Relaxed structures: P-3m1 HfTe2(0001) on Fm-3m Cu(110)

5 cells of HfTe2(0001) on 8 of Cu(110), with [1-100] along [001]; the film is strained by +4.0% and +1.9% in the plane and −2.3% along its normal. The learned potential PET-MAD placed the film on the substrate, for up to three pairs of terminations. DFT then relaxed up to 6 Å on each side of the interface, with the rest of the substrate held and the rest of the film rigid, and the same atoms of each slab alone.

The interface (80 Cu, 10 Hf and 20 Te atoms), relaxed in r2SCAN+rVV10:
110
Lattice="0 7.1388 0 -10.0957 -3.5694 0 0 0 38.4" pbc="T T F"
Cu -8.83 -1.787 7.409
Cu -6.306 -1.787 7.409
Cu -8.83 1.783 7.409
Cu -6.306 1.783 7.409
Cu -3.782 1.783 7.409
Cu -1.258 1.783 7.409
Cu -3.782 5.352 7.409
Cu -1.258 5.352 7.409
Cu -10.092 -0.002 8.545
Cu -7.568 -0.002 8.545
Cu -5.044 -0.002 8.545
Cu -2.52 -0.002 8.545
Cu -10.092 3.568 8.545
Cu -7.568 3.568 8.545
Cu -5.044 3.568 8.545
Cu -2.52 3.568 8.545
Cu -8.829 -1.784 9.842
Cu -6.305 -1.785 9.842
Cu -8.829 1.785 9.842
Cu -6.305 1.785 9.842
Cu -3.781 1.785 9.842
Cu -1.257 1.785 9.842
Cu -3.781 5.354 9.842
Cu -1.257 5.354 9.842
Cu -10.094 -3.569 11.077
Cu -10.094 0 11.077
Cu -7.57 0 11.077
Cu -5.046 0 11.077
Cu -2.523 0 11.077
Cu -7.57 3.569 11.077
Cu -5.046 3.569 11.077
Cu -2.523 3.569 11.077
Cu -8.834 -1.785 12.315
Cu -6.31 -1.785 12.315
Cu -8.834 1.785 12.315
Cu -6.31 1.785 12.315
Cu -3.786 1.785 12.315
Cu -1.262 1.785 12.315
Cu -3.786 5.354 12.315
Cu -1.262 5.354 12.315
Cu -7.575 0.001 13.583
Cu -5.046 0.001 13.575
Cu -2.529 0.002 13.574
Cu 0 0.001 13.583
Cu -7.573 3.571 13.574
Cu -5.054 3.571 13.578
Cu -2.522 3.57 13.578
Cu -0.003 3.571 13.574
Cu -8.838 -1.782 14.816
Cu -6.314 -1.78 14.814
Cu -8.838 1.786 14.816
Cu -6.314 1.784 14.813
Cu -3.789 1.791 14.812
Cu -1.266 1.784 14.814
Cu -3.791 5.352 14.812
Cu -1.264 5.359 14.814
Cu -7.578 0.004 16.093
Cu -5.056 0.002 16.063
Cu -2.53 0.001 16.063
Cu -0.007 0.004 16.093
Cu -7.58 3.571 16.059
Cu -5.054 3.573 16.078
Cu -2.531 3.574 16.078
Cu -0.006 3.57 16.059
Cu -8.84 -1.783 17.34
Cu -6.322 -1.795 17.334
Cu -8.848 1.786 17.34
Cu -6.317 1.799 17.334
Cu -3.796 1.777 17.326
Cu -1.274 1.798 17.335
Cu -1.271 5.345 17.334
Cu -3.796 5.367 17.332
Cu -5.067 0.004 18.497
Cu -2.529 0.002 18.498
Cu -7.593 3.566 18.491
Cu -5.047 3.572 18.533
Cu -2.546 3.573 18.532
Cu -0.001 3.566 18.491
Cu -7.567 0.007 18.553
Cu -0.028 0.007 18.553
Te -5.842 -0.11 20.935
Te -1.737 -0.11 20.933
Te -3.791 3.459 20.902
Te -9.836 -0.107 20.985
Te -7.839 3.463 20.987
Hf -9.855 -2.456 22.701
Hf -7.827 1.114 22.702
Hf -3.791 1.108 22.652
Hf -5.799 4.68 22.675
Hf -1.784 4.68 22.674
Te -3.793 -1.241 24.332
Te -5.79 2.319 24.338
Te -1.796 2.32 24.338
Te -7.818 -1.258 24.352
Te -9.865 2.313 24.352
Te -9.849 -0.038 27.595
Te -5.811 -0.038 27.595
Te -1.772 -0.038 27.595
Te -7.83 3.531 27.595
Te -3.791 3.531 27.595
Hf -9.85 -2.415 29.286
Hf -7.831 1.154 29.286
Hf -3.793 1.154 29.286
Hf -5.812 4.724 29.286
Hf -1.774 4.724 29.286
Te -7.827 -1.206 30.986
Te -3.788 -1.206 30.986
Te -9.846 2.363 30.986
Te -5.807 2.363 30.986
Te -1.769 2.363 30.986

The strained slab of P-3m1 HfTe2(0001) alone (10 Hf and 20 Te atoms), relaxed in r2SCAN+rVV10:
30
Lattice="0 7.1388 0 -10.0957 -3.5694 0 0 0 24" pbc="T T F"
Te -9.849 -0.075 6.967
Te -5.813 -0.076 6.968
Te -1.775 -0.076 6.967
Te -7.832 3.495 6.967
Te -3.793 3.493 6.968
Hf -9.85 -2.444 8.666
Hf -7.83 1.124 8.664
Hf -3.793 1.121 8.664
Hf -5.812 4.69 8.663
Hf -1.773 4.694 8.662
Te -7.831 -1.242 10.357
Te -3.792 -1.242 10.355
Te -9.85 2.328 10.355
Te -5.811 2.327 10.356
Te -1.773 2.328 10.355
Te -9.837 -0.031 13.641
Te -5.799 -0.031 13.641
Te -1.76 -0.031 13.641
Te -7.818 3.538 13.641
Te -3.78 3.538 13.641
Hf -9.839 -2.408 15.333
Hf -7.819 1.161 15.333
Hf -3.781 1.161 15.333
Hf -5.8 4.73 15.333
Hf -1.762 4.73 15.333
Te -7.815 -1.199 17.033
Te -3.777 -1.199 17.033
Te -9.834 2.37 17.033
Te -5.796 2.37 17.033
Te -1.757 2.37 17.033
